Relaxed surfaces of AuRbO2 (Pmmm)

Miller indices refer to the conventional cell with roughly a = 3.8 Å, b = 6.0 Å, c = 3.1 Å. A slab's termination, or an adsorbate's site, needn't be the most stable one. Unless it was free, the lattice is the bulk crystal's, which may come from another functional.

A (100) slab (8 Au, 16 O and 8 Rb atoms), relaxed in r2SCAN:
32
Lattice="6.1548 0 0 3.0774 5.9564 0 0 0 31.1691" pbc="T T F"
Rb 6.155 2.978 8.255
Au 3.077 0.023 9.87
O 1.515 1.301 9.862
O 4.639 1.301 9.862
O 4.639 4.656 9.862
O 7.67 4.656 9.862
Au 3.077 5.934 9.87
Rb 3.077 2.978 11.616
Rb 6.155 2.978 11.891
Au 3.077 0.001 13.675
O 1.539 1.308 13.675
O 4.616 1.308 13.675
O 4.616 4.648 13.675
O 7.694 4.648 13.675
Au 3.077 5.955 13.675
Rb 3.077 2.978 15.522
Rb 6.155 2.978 15.647
Au 0 0.001 17.494
O 1.538 1.308 17.494
O 4.617 1.308 17.494
O 4.617 4.648 17.494
O 7.693 4.648 17.494
Au 6.155 5.955 17.494
Rb 3.077 2.978 19.278
Rb 6.155 2.978 19.553
Au 6.155 0.023 21.3
O 1.562 1.301 21.307
O 4.593 1.301 21.307
O 4.593 4.656 21.307
O 7.717 4.656 21.307
Au 6.155 5.934 21.3
Rb 3.077 2.978 22.914

A (100) slab (4 Au, 8 O and 4 Rb atoms), relaxed in r2SCAN with the first 8 atoms held:
16
Lattice="3.0774 0 0 0 5.9564 0 0 0 29.2605" pbc="T T F"
Au 0 0 11.767
O 1.539 1.309 11.767
O 1.539 4.648 11.767
Rb 0 2.978 13.676
Au 0 0 15.585
O 1.539 1.309 15.585
O 1.539 4.648 15.585
Rb 0 2.978 17.493
Au 0 0 8.095
O 1.539 1.253 8.122
O 1.539 4.703 8.122
Rb 0 2.978 9.75
Au 0 0 19.565
O 1.539 1.347 19.589
O 1.539 4.609 19.589
Rb 0 2.978 21.151

A (210) slab (14 Au, 28 O and 14 Rb atoms), relaxed in r2SCAN with the first 22 atoms held:
56
Lattice="6.1548 0 0 0 12.5094 0 0 0 28.6232" pbc="T T F"
O 1.539 3.576 12.095
O 4.616 3.576 12.095
Au 0 2.33 12.494
Au 3.077 2.33 12.494
O 1.539 1.083 12.893
O 4.616 1.083 12.893
Rb 0 5.748 13.403
Rb 3.077 5.748 13.403
O 1.539 10.413 13.912
O 4.616 10.413 13.912
Au 0 9.167 14.312
Au 3.077 9.167 14.312
O 1.539 7.921 14.711
O 4.616 7.921 14.711
Rb 0 0.076 15.22
Rb 3.077 0.076 15.22
O 1.539 4.741 15.73
O 4.616 4.741 15.73
Au 0 3.495 16.129
Au 3.077 3.495 16.129
O 1.539 2.248 16.529
O 4.616 2.248 16.529
Rb 0 10.437 8.162
O 1.547 2.523 8.662
O 4.607 2.523 8.662
Au 3.077 1.242 8.922
Au 0 1.266 8.935
O 1.525 12.487 9.224
O 4.63 12.487 9.224
Rb 0 4.503 9.823
Rb 3.077 4.5 9.822
O 1.523 9.209 10.265
O 4.632 9.209 10.265
Au 0 7.952 10.631
Au 3.077 7.969 10.608
O 1.549 6.695 10.959
O 4.606 6.695 10.959
Rb 3.077 11.375 11.36
Rb 0 11.453 11.653
Rb 3.077 6.881 16.97
Rb 0 6.958 17.263
O 1.528 11.639 17.664
O 4.626 11.639 17.664
Au 0 10.365 18.015
Au 3.077 10.382 17.992
O 1.555 9.125 18.358
O 4.6 9.125 18.358
Rb 0 1.325 18.801
Rb 3.077 1.321 18.8
O 1.552 5.847 19.4
O 4.602 5.847 19.4
Au 0 4.582 19.701
Au 3.077 4.558 19.688
O 1.53 3.301 19.962
O 4.625 3.301 19.962
Rb 3.077 7.897 20.461

A (010) slab (6 Au, 12 O and 6 Rb atoms), relaxed in r2SCAN:
24
Lattice="4.9033 0 0 1.0404 4.7916 0 0 0 33.7691" pbc="T T F"
Rb 4.458 3.594 8.335
O 3.938 1.198 9.624
O 2.006 3.594 9.624
Au 0.03 0.024 10.933
Au 2.942 2.372 10.933
O 3.938 1.198 12.241
O 2.006 3.594 12.241
Rb 1.486 1.198 13.926
Rb 4.458 3.594 13.891
O 3.938 1.198 15.576
O 2.006 3.594 15.576
Au 0 0 16.885
Au 2.972 2.396 16.885
O 3.938 1.198 18.193
O 2.006 3.594 18.193
Rb 4.458 3.594 19.843
Rb 1.486 1.198 19.878
O 3.938 1.198 21.528
O 2.006 3.594 21.528
Au 3.002 2.42 22.836
Au 5.914 4.768 22.836
O 3.938 1.198 24.145
O 2.006 3.594 24.145
Rb 1.486 1.198 25.434

A (110) slab (5 Au, 10 O and 5 Rb atoms), relaxed in r2SCAN:
20
Lattice="3.0774 0 0 0 7.0746 0 0 0 30.1679" pbc="T T F"
O 1.539 3.266 8.233
Au 0 2.067 8.716
Rb 0 5.536 8.73
O 1.539 0.852 9.229
O 1.539 5.252 11.219
Rb 0 0.595 11.86
Au 0 4.133 11.901
O 1.539 3.015 12.58
O 1.539 0.208 14.378
Rb 0 2.642 15.084
Au 0 6.179 15.084
O 1.539 5.076 15.79
O 1.539 2.268 17.588
Au 0 1.15 18.267
Rb 0 4.689 18.308
O 1.539 0.032 18.949
O 1.539 4.432 20.938
Rb 0 6.822 21.438
Au 0 3.216 21.452
O 1.539 2.017 21.934
